Relaxed structures: amorphous La0.6Zr0.4O1.7 on 4H-SiC

The learned potential PET-MAD made the insulator by melting and quenching. DFT then relaxed each cell, the stacks only partly.

A periodic stack with two interfaces, and hydrogen caps where the channel is cut (C120H24La20O68Si120Zr13), relaxed in r2SCAN:
365
Lattice="9.2284 5.328 0 -9.2284 5.328 0 0 0 45.6359" pbc="T T T"
Si 1.56 2.654 0.003
Si -2.986 5.361 0.032
Si 6.116 5.386 0.017
Si -1.602 2.69 0.079
Si 0.027 5.241 0.071
C 1.533 9.761 0.541
C -0.008 1.785 0.594
C 4.616 4.434 0.624
C -4.584 4.487 0.6
C 7.678 4.456 0.589
C -6.132 7.098 0.601
C -3.056 7.132 0.623
C 0.005 7.071 0.604
C 3.099 7.095 0.583
C -3.108 1.795 0.687
C -1.523 4.439 0.712
C 1.57 4.411 0.671
Si -0.001 1.776 2.501
Si 1.547 4.432 2.534
Si 4.613 4.437 2.509
Si 7.688 4.443 2.497
Si -4.608 4.45 2.501
Si -6.146 7.102 2.501
Si -3.074 7.112 2.51
Si -0.001 7.097 2.506
Si 3.083 7.099 2.494
Si 6.142 7.107 2.538
Si 1.536 9.767 2.479
Si -1.537 4.44 2.553
C -1.538 0.888 3.142
C 1.538 0.888 3.142
C -6.152 3.552 3.142
C -3.076 3.552 3.142
C 0 3.552 3.142
C 3.076 3.552 3.142
C 6.152 3.552 3.142
C -4.614 6.216 3.142
C -1.538 6.216 3.142
C 1.538 6.216 3.142
C 4.614 6.216 3.142
C 0 8.88 3.142
Si -1.538 0.888 5.036
Si 1.538 0.888 5.036
Si -6.152 3.552 5.036
Si -3.076 3.552 5.036
Si 0 3.552 5.036
Si 3.076 3.552 5.036
Si 6.152 3.552 5.036
Si -4.614 6.216 5.036
Si -1.538 6.216 5.036
Si 1.538 6.216 5.036
Si 4.614 6.216 5.036
Si 0 8.88 5.036
C -3.076 1.776 5.666
C 0 1.776 5.666
C 3.076 1.776 5.666
C -7.69 4.44 5.666
C -4.614 4.44 5.666
C -1.538 4.44 5.666
C 1.538 4.44 5.666
C 4.614 4.44 5.666
C 7.69 4.44 5.666
C -3.076 7.104 5.666
C 0 7.104 5.666
C 3.076 7.104 5.666
Si -3.076 1.776 7.554
Si 0 1.776 7.554
Si 3.076 1.776 7.554
Si -7.69 4.44 7.554
Si -4.614 4.44 7.554
Si -1.538 4.44 7.554
Si 1.538 4.44 7.554
Si 4.614 4.44 7.554
Si 7.69 4.44 7.554
Si -3.076 7.104 7.554
Si 0 7.104 7.554
Si 3.076 7.104 7.554
C 0 0 8.178
C -4.614 2.664 8.178
C -1.538 2.664 8.178
C 1.538 2.664 8.178
C 4.614 2.664 8.178
C -6.152 5.328 8.178
C -3.076 5.328 8.178
C 0 5.328 8.178
C 3.076 5.328 8.178
C 6.152 5.328 8.178
C -1.538 7.992 8.178
C 1.538 7.992 8.178
Si 0 0 10.071
Si -4.614 2.664 10.071
Si -1.538 2.664 10.071
Si 1.538 2.664 10.071
Si 4.614 2.664 10.071
Si -6.152 5.328 10.071
Si -3.076 5.328 10.071
Si 0 5.328 10.071
Si 3.076 5.328 10.071
Si 6.152 5.328 10.071
Si -1.538 7.992 10.071
Si 1.538 7.992 10.071
C -3.076 1.776 10.702
C 0 1.776 10.702
C 3.076 1.776 10.702
C -7.69 4.44 10.702
C -4.614 4.44 10.702
C -1.538 4.44 10.702
C 1.538 4.44 10.702
C 4.614 4.44 10.702
C 7.69 4.44 10.702
C -3.076 7.104 10.702
C 0 7.104 10.702
C 3.076 7.104 10.702
H -3.076 1.776 11.772
H 0 1.776 11.772
H 3.076 1.776 11.772
H -7.69 4.44 11.772
H -4.614 4.44 11.772
H -1.538 4.44 11.772
H 1.538 4.44 11.772
H 4.614 4.44 11.772
H 7.69 4.44 11.772
H -3.076 7.104 11.772
H 0 7.104 11.772
H 3.076 7.104 11.772
H -3.076 1.776 15.632
H 0 1.776 15.632
H 3.076 1.776 15.632
H -7.69 4.44 15.632
H -4.614 4.44 15.632
H -1.538 4.44 15.632
H 1.538 4.44 15.632
H 4.614 4.44 15.632
H 7.69 4.44 15.632
H -3.076 7.104 15.632
H 0 7.104 15.632
H 3.076 7.104 15.632
C -3.076 1.776 16.702
C 0 1.776 16.702
C 3.076 1.776 16.702
C -7.69 4.44 16.702
C -4.614 4.44 16.702
C -1.538 4.44 16.702
C 1.538 4.44 16.702
C 4.614 4.44 16.702
C 7.69 4.44 16.702
C -3.076 7.104 16.702
C 0 7.104 16.702
C 3.076 7.104 16.702
Si 0 0 17.333
Si -4.614 2.664 17.333
Si -1.538 2.664 17.333
Si 1.538 2.664 17.333
Si 4.614 2.664 17.333
Si -6.152 5.328 17.333
Si -3.076 5.328 17.333
Si 0 5.328 17.333
Si 3.076 5.328 17.333
Si 6.152 5.328 17.333
Si -1.538 7.992 17.333
Si 1.538 7.992 17.333
C 0 0 19.227
C -4.614 2.664 19.227
C -1.538 2.664 19.227
C 1.538 2.664 19.227
C 4.614 2.664 19.227
C -6.152 5.328 19.227
C -3.076 5.328 19.227
C 0 5.328 19.227
C 3.076 5.328 19.227
C 6.152 5.328 19.227
C -1.538 7.992 19.227
C 1.538 7.992 19.227
Si -3.076 1.776 19.85
Si 0 1.776 19.85
Si 3.076 1.776 19.85
Si -7.69 4.44 19.85
Si -4.614 4.44 19.85
Si -1.538 4.44 19.85
Si 1.538 4.44 19.85
Si 4.614 4.44 19.85
Si 7.69 4.44 19.85
Si -3.076 7.104 19.85
Si 0 7.104 19.85
Si 3.076 7.104 19.85
C -3.076 1.776 21.738
C 0 1.776 21.738
C 3.076 1.776 21.738
C -7.69 4.44 21.738
C -4.614 4.44 21.738
C -1.538 4.44 21.738
C 1.538 4.44 21.738
C 4.614 4.44 21.738
C 7.69 4.44 21.738
C -3.076 7.104 21.738
C 0 7.104 21.738
C 3.076 7.104 21.738
Si -1.538 0.888 22.369
Si 1.538 0.888 22.369
Si -6.152 3.552 22.369
Si -3.076 3.552 22.369
Si 0 3.552 22.369
Si 3.076 3.552 22.369
Si 6.152 3.552 22.369
Si -4.614 6.216 22.369
Si -1.538 6.216 22.369
Si 1.538 6.216 22.369
Si 4.614 6.216 22.369
Si 0 8.88 22.369
C -1.538 0.888 24.262
C 1.538 0.888 24.262
C -6.152 3.552 24.262
C -3.076 3.552 24.262
C 0 3.552 24.262
C 3.076 3.552 24.262
C 6.152 3.552 24.262
C -4.614 6.216 24.262
C -1.538 6.216 24.262
C 1.538 6.216 24.262
C 4.614 6.216 24.262
C 0 8.88 24.262
Si -3.074 1.779 24.896
Si -0.009 1.777 24.885
Si -4.609 4.436 24.913
Si -1.546 4.439 24.911
Si 1.532 4.44 24.881
Si 4.617 4.44 24.892
Si -6.152 7.102 24.901
Si -3.08 7.102 24.889
Si 0.002 7.096 24.891
Si 3.07 7.104 24.88
Si -1.535 9.765 24.872
Si 1.537 9.764 24.888
C 3.048 7.096 26.747
C -1.527 9.76 26.741
C -3.077 1.778 26.795
C -0.025 1.775 26.774
C -4.605 4.423 26.833
C -1.565 4.443 26.831
C 1.515 4.431 26.755
C 4.617 4.448 26.788
C -6.158 7.094 26.819
C -3.087 7.11 26.78
C -0.003 7.082 26.786
C 1.531 9.756 26.768
Si -1.55 2.662 27.445
Si 1.511 2.663 27.354
Si 4.611 2.679 27.404
Si -6.166 5.285 27.424
Si -0.009 5.313 27.425
Si 3.043 5.328 27.378
Si 6.184 5.325 27.368
Si 4.571 7.937 27.406
Si -1.526 7.993 27.357
Si 1.525 7.979 27.396
Si 0.002 10.646 27.371
Si -3.089 5.364 27.466
O 1.401 2.665 29.009
O -6.186 5.197 29.049
O 2.989 5.304 28.98
O 6.324 5.335 29.006
O 9.193 5.341 29.006
O 4.508 7.781 29.038
O -1.538 7.981 28.99
O 1.489 7.971 29.027
O 4.664 2.695 29.082
O -0.043 5.15 29.072
O -1.508 2.686 29.156
O -3.091 5.525 29.163
Zr 0.121 3.62 30.297
Zr -2.877 7.424 30.296
La -3.593 3.53 30.514
La 4.457 4.942 30.515
Zr 7.856 5.619 30.452
La -6.517 6.748 30.598
Zr 1.68 8.539 30.867
O 6.852 3.956 31.226
O 1.963 3.878 31.26
O -0.026 1.709 31.36
O 6.171 6.651 31.425
O -5.921 4.258 31.586
O -4.611 7.821 31.627
O 0.105 9.541 31.61
O -1.989 6.743 31.99
O 1.665 6.938 32.009
O -0.41 4.447 32.357
Zr 1.607 5.032 32.8
O -3.446 3.994 32.939
O 3.756 4.966 32.965
Zr -1.31 8.622 33.033
O -6.436 6.545 33.113
Zr -1.962 5.349 33.547
Zr 4.045 2.957 33.553
Zr -5.325 4.759 33.563
La 0.358 1.57 33.67
La 5.319 6.742 33.734
O 6.148 3.757 33.884
O 1.885 3.577 34.167
O 3.449 8.261 34.219
O -3.896 6.196 34.277
O -0.866 7.009 34.346
O -0.183 9.771 34.359
O -1.703 1.684 34.612
O -1.528 4.671 35.428
O -6.037 5.21 35.562
O 4.056 2.897 35.664
La 1.562 8.718 35.763
O 5.013 5.945 35.898
La 6.784 4.16 36.242
O 1.313 6.347 36.339
Zr -4.611 6.474 36.291
Zr -0.761 6.327 36.471
La -2.132 2.626 36.714
La 3.21 4.914 36.754
O -2.724 7.002 36.772
O -0.408 8.305 37.103
O 7.338 5.879 37.697
O 5.182 3.918 38.113
O -0.352 2.847 38.219
O 2.217 9.085 38.183
O -4.804 5.976 38.304
O -3.767 3.035 38.43
O -0.776 5.718 38.441
O 3.178 6.084 38.753
Zr -5.263 4.152 39.026
La 1.2 7.096 39.078
La -0.199 0.65 39.284
La -2.969 7.463 39.346
La 5.469 5.839 39.403
Zr -1.051 4.025 39.815
O -1.9 9.544 40.281
O -1.61 2.164 40.542
O -2.271 5.39 40.819
O -5.493 3.881 40.983
O 0.393 4.275 41.097
O 1.08 0.888 41.165
O -4.254 7.517 41.269
O 1.096 7.572 41.273
O 4.496 5.136 41.465
La 3.064 3.325 42.334
La 6.436 4.007 42.549
La -4.194 5.399 42.471
La 1.449 9.697 42.507
La -0.505 6.294 42.581
La 3.532 6.93 42.613
La -0.359 2.276 42.685
O -0.11 0.074 43.908
O -6.126 5.348 43.913
O -4.556 8.014 43.943
O 1.621 2.614 43.987
O -4.62 2.907 43.986
O 3.028 5.169 43.974
O -2.718 5.483 44.05
O 6 5.534 44.031
O 1.538 7.804 43.965
O -1.445 8.014 43.957
O -1.822 2.763 44.123
O 0.103 4.964 44.096
Si -4.588 2.721 45.622
Si -6.135 5.338 45.581
Si 3.075 5.286 45.63
Si 9.194 5.346 45.578
Si 1.544 7.941 45.61
Si -4.592 7.999 45.606
Si -1.516 7.998 45.621

A periodic stack with two interfaces, and hydrogen caps where the channel is cut (C120H24La20O68Si120Zr13), relaxed in r2SCAN:
365
Lattice="9.2284 5.328 0 -9.2284 5.328 0 0 0 45.075" pbc="T T T"
Si -1.56 2.695 0.022
Si 0.001 5.325 0.01
Si -3.03 5.35 0.086
Si -6.192 5.343 0.434
C -3.106 1.793 0.606
C -0.022 1.786 0.614
C 1.542 4.433 0.611
C 4.618 4.415 0.562
C 7.667 4.441 0.625
C -4.623 4.452 0.628
C -3.084 7.109 0.649
C 0.007 7.113 0.608
C 3.067 7.085 0.553
C 1.489 9.766 0.571
C 3.053 1.793 0.666
C -1.533 4.445 0.686
Si -0.009 1.78 2.498
Si -1.53 4.442 2.535
Si 1.538 4.441 2.494
Si 4.621 4.435 2.475
Si 7.681 4.443 2.494
Si -3.072 7.113 2.517
Si 0.006 7.103 2.49
Si 3.073 7.088 2.473
Si 6.144 7.101 2.493
Si 1.517 9.762 2.537
Si 3.073 1.789 2.564
Si -4.608 4.437 2.561
C -1.538 0.888 3.142
C 1.538 0.888 3.142
C -6.152 3.552 3.142
C -3.076 3.552 3.142
C 0 3.552 3.142
C 3.076 3.552 3.142
C 6.152 3.552 3.142
C -4.614 6.216 3.142
C -1.538 6.216 3.142
C 1.538 6.216 3.142
C 4.614 6.216 3.142
C 0 8.88 3.142
Si -1.538 0.888 5.036
Si 1.538 0.888 5.036
Si -6.152 3.552 5.036
Si -3.076 3.552 5.036
Si 0 3.552 5.036
Si 3.076 3.552 5.036
Si 6.152 3.552 5.036
Si -4.614 6.216 5.036
Si -1.538 6.216 5.036
Si 1.538 6.216 5.036
Si 4.614 6.216 5.036
Si 0 8.88 5.036
C -3.076 1.776 5.666
C 0 1.776 5.666
C 3.076 1.776 5.666
C -7.69 4.44 5.666
C -4.614 4.44 5.666
C -1.538 4.44 5.666
C 1.538 4.44 5.666
C 4.614 4.44 5.666
C 7.69 4.44 5.666
C -3.076 7.104 5.666
C 0 7.104 5.666
C 3.076 7.104 5.666
Si -3.076 1.776 7.554
Si 0 1.776 7.554
Si 3.076 1.776 7.554
Si -7.69 4.44 7.554
Si -4.614 4.44 7.554
Si -1.538 4.44 7.554
Si 1.538 4.44 7.554
Si 4.614 4.44 7.554
Si 7.69 4.44 7.554
Si -3.076 7.104 7.554
Si 0 7.104 7.554
Si 3.076 7.104 7.554
C 0 0 8.178
C -4.614 2.664 8.178
C -1.538 2.664 8.178
C 1.538 2.664 8.178
C 4.614 2.664 8.178
C -6.152 5.328 8.178
C -3.076 5.328 8.178
C 0 5.328 8.178
C 3.076 5.328 8.178
C 6.152 5.328 8.178
C -1.538 7.992 8.178
C 1.538 7.992 8.178
Si 0 0 10.071
Si -4.614 2.664 10.071
Si -1.538 2.664 10.071
Si 1.538 2.664 10.071
Si 4.614 2.664 10.071
Si -6.152 5.328 10.071
Si -3.076 5.328 10.071
Si 0 5.328 10.071
Si 3.076 5.328 10.071
Si 6.152 5.328 10.071
Si -1.538 7.992 10.071
Si 1.538 7.992 10.071
C -3.076 1.776 10.702
C 0 1.776 10.702
C 3.076 1.776 10.702
C -7.69 4.44 10.702
C -4.614 4.44 10.702
C -1.538 4.44 10.702
C 1.538 4.44 10.702
C 4.614 4.44 10.702
C 7.69 4.44 10.702
C -3.076 7.104 10.702
C 0 7.104 10.702
C 3.076 7.104 10.702
H -3.076 1.776 11.772
H 0 1.776 11.772
H 3.076 1.776 11.772
H -7.69 4.44 11.772
H -4.614 4.44 11.772
H -1.538 4.44 11.772
H 1.538 4.44 11.772
H 4.614 4.44 11.772
H 7.69 4.44 11.772
H -3.076 7.104 11.772
H 0 7.104 11.772
H 3.076 7.104 11.772
H -3.076 1.776 15.632
H 0 1.776 15.632
H 3.076 1.776 15.632
H -7.69 4.44 15.632
H -4.614 4.44 15.632
H -1.538 4.44 15.632
H 1.538 4.44 15.632
H 4.614 4.44 15.632
H 7.69 4.44 15.632
H -3.076 7.104 15.632
H 0 7.104 15.632
H 3.076 7.104 15.632
C -3.076 1.776 16.702
C 0 1.776 16.702
C 3.076 1.776 16.702
C -7.69 4.44 16.702
C -4.614 4.44 16.702
C -1.538 4.44 16.702
C 1.538 4.44 16.702
C 4.614 4.44 16.702
C 7.69 4.44 16.702
C -3.076 7.104 16.702
C 0 7.104 16.702
C 3.076 7.104 16.702
Si 0 0 17.333
Si -4.614 2.664 17.333
Si -1.538 2.664 17.333
Si 1.538 2.664 17.333
Si 4.614 2.664 17.333
Si -6.152 5.328 17.333
Si -3.076 5.328 17.333
Si 0 5.328 17.333
Si 3.076 5.328 17.333
Si 6.152 5.328 17.333
Si -1.538 7.992 17.333
Si 1.538 7.992 17.333
C 0 0 19.227
C -4.614 2.664 19.227
C -1.538 2.664 19.227
C 1.538 2.664 19.227
C 4.614 2.664 19.227
C -6.152 5.328 19.227
C -3.076 5.328 19.227
C 0 5.328 19.227
C 3.076 5.328 19.227
C 6.152 5.328 19.227
C -1.538 7.992 19.227
C 1.538 7.992 19.227
Si -3.076 1.776 19.85
Si 0 1.776 19.85
Si 3.076 1.776 19.85
Si -7.69 4.44 19.85
Si -4.614 4.44 19.85
Si -1.538 4.44 19.85
Si 1.538 4.44 19.85
Si 4.614 4.44 19.85
Si 7.69 4.44 19.85
Si -3.076 7.104 19.85
Si 0 7.104 19.85
Si 3.076 7.104 19.85
C -3.076 1.776 21.738
C 0 1.776 21.738
C 3.076 1.776 21.738
C -7.69 4.44 21.738
C -4.614 4.44 21.738
C -1.538 4.44 21.738
C 1.538 4.44 21.738
C 4.614 4.44 21.738
C 7.69 4.44 21.738
C -3.076 7.104 21.738
C 0 7.104 21.738
C 3.076 7.104 21.738
Si -1.538 0.888 22.369
Si 1.538 0.888 22.369
Si -6.152 3.552 22.369
Si -3.076 3.552 22.369
Si 0 3.552 22.369
Si 3.076 3.552 22.369
Si 6.152 3.552 22.369
Si -4.614 6.216 22.369
Si -1.538 6.216 22.369
Si 1.538 6.216 22.369
Si 4.614 6.216 22.369
Si 0 8.88 22.369
C -1.538 0.888 24.262
C 1.538 0.888 24.262
C -6.152 3.552 24.262
C -3.076 3.552 24.262
C 0 3.552 24.262
C 3.076 3.552 24.262
C 6.152 3.552 24.262
C -4.614 6.216 24.262
C -1.538 6.216 24.262
C 1.538 6.216 24.262
C 4.614 6.216 24.262
C 0 8.88 24.262
Si -0.003 1.784 24.872
Si 3.076 1.775 24.923
Si -7.682 4.442 24.88
Si -4.612 4.431 24.903
Si -1.532 4.443 24.899
Si 1.541 4.445 24.888
Si 4.622 4.434 24.912
Si -3.077 7.101 24.901
Si -0.002 7.1 24.884
Si 3.071 7.098 24.898
Si 6.146 7.098 24.881
Si -1.525 9.764 24.892
C -0.011 1.81 26.73
C -7.661 4.452 26.75
C 6.135 7.081 26.744
C -4.6 4.407 26.805
C -1.517 4.447 26.794
C 4.657 4.421 26.826
C 1.56 4.457 26.763
C -3.075 7.085 26.805
C -0.004 7.099 26.76
C 3.053 7.088 26.794
C -1.48 9.756 26.78
C 3.071 1.773 26.865
Si 0.057 0.06 27.352
Si -1.578 2.649 27.358
Si 1.496 2.708 27.392
Si -6.131 5.29 27.44
Si -3.064 5.293 27.41
Si 0.035 5.342 27.43
Si 3.106 5.302 27.412
Si 6.234 5.328 27.406
Si 4.603 7.933 27.416
Si -1.524 7.973 27.392
Si 1.508 8.018 27.363
Si -4.591 7.97 27.477
O 0.243 0.25 28.96
O -1.732 2.634 28.963
O 1.372 2.86 29.026
O 6.431 5.299 29.02
O 1.353 8.114 28.997
O -6.066 5.219 29.1
O 3.179 5.246 29.071
O -3.086 5.289 29.08
O 0.138 5.395 29.072
O 4.5 7.822 29.051
O -1.557 7.9 29.059
O -4.513 7.904 29.163
Zr -2.736 6.803 30.391
La 2.498 1.671 30.513
La -0.603 3.536 30.503
La 5.047 4.585 30.525
La 1.848 6.471 30.465
La -0.119 9.445 30.464
La -4.88 3.914 30.675
O -1.578 5.692 31.49
O -4.453 6.202 31.51
O 0.429 1.671 31.628
O -2.281 8.593 31.61
O 2.266 8.671 31.661
O 4.031 5.99 32.084
O 3.488 3.178 32.176
O 1.11 4.95 32.33
O -1.796 2.761 32.804
O -0.117 9.926 32.806
Zr 2.823 4.788 33.275
Zr -0.302 1.304 33.466
Zr -5.038 6.67 33.46
La -1.022 4.933 33.618
Zr -1.774 8.952 33.62
O -6.982 6.328 33.671
O -4.601 4.579 33.833
O -3.678 8.177 33.934
O 7.084 5.645 33.992
La 5.302 7.23 33.992
La 1.839 9.062 34.049
O -0.411 7.605 34.246
O 2.914 6.634 34.388
O -0.185 2.783 35.049
O 3.056 3.765 35.069
O -8.925 5.489 35.393
O 0.385 5.444 35.566
O -2.22 5.53 35.575
O -4.928 6.687 35.705
O 5.079 5.45 35.84
Zr 5.057 3.435 35.936
O -3.039 2.954 35.981
Zr -4.21 4.667 36.002
O -2.097 8.686 35.995
La 1.888 1.75 36.142
O -6.076 3.836 36.117
Zr -0.776 7.021 36.293
La 2.601 5.753 36.526
La 7.424 5.927 36.589
Zr -0.759 3.957 36.745
O 0.888 7.503 37.344
O 1.092 3.779 37.618
O 4.344 3.453 37.858
O -1.127 5.635 37.902
O -4.358 4.841 38.04
O -1.195 2.443 38.074
O -7.08 6.159 38.366
O 6.676 5.004 38.477
La 2.468 9.088 38.487
O 3.488 6.354 38.783
La -4.815 6.866 39.262
Zr 4.981 5.061 39.356
La 0.715 5.884 39.411
La -3.199 3.349 39.504
La 0.65 2.131 39.771
O 1.403 7.926 40.319
O -5.379 3.697 40.544
O 4.619 3.647 40.698
O -0.607 0.408 40.829
O 1.716 4.147 40.762
O 5.651 6.574 40.791
O -3.305 5.325 40.895
O -1.345 3.209 40.962
O -0.761 6.376 41.023
O -6.298 6.848 41.072
La 3.241 7.091 41.746
La -0.266 8.72 41.83
Zr -1.863 1.239 42.115
Zr 3.027 3.348 42.11
Zr -1.514 4.939 42.127
La -5.053 5.216 42.349
O 3.12 5.164 43.341
O 1.574 8.089 43.34
O 1.645 2.617 43.437
O -4.738 2.894 43.396
O 9.001 5.401 43.392
O 6.218 5.481 43.393
O -4.794 7.711 43.43
O -1.595 2.784 43.464
O -3.011 5.284 43.534
O -0.066 5.255 43.479
O -1.579 7.936 43.453
Si 1.502 2.663 45.043
Si 3.078 5.282 44.993
Si 6.152 5.337 45.015
Si 9.143 5.363 45.005
Si -4.61 7.946 45.033
Si -1.552 7.99 45.049
Si 1.529 7.975 44.978
Si 4.59 7.998 45.016
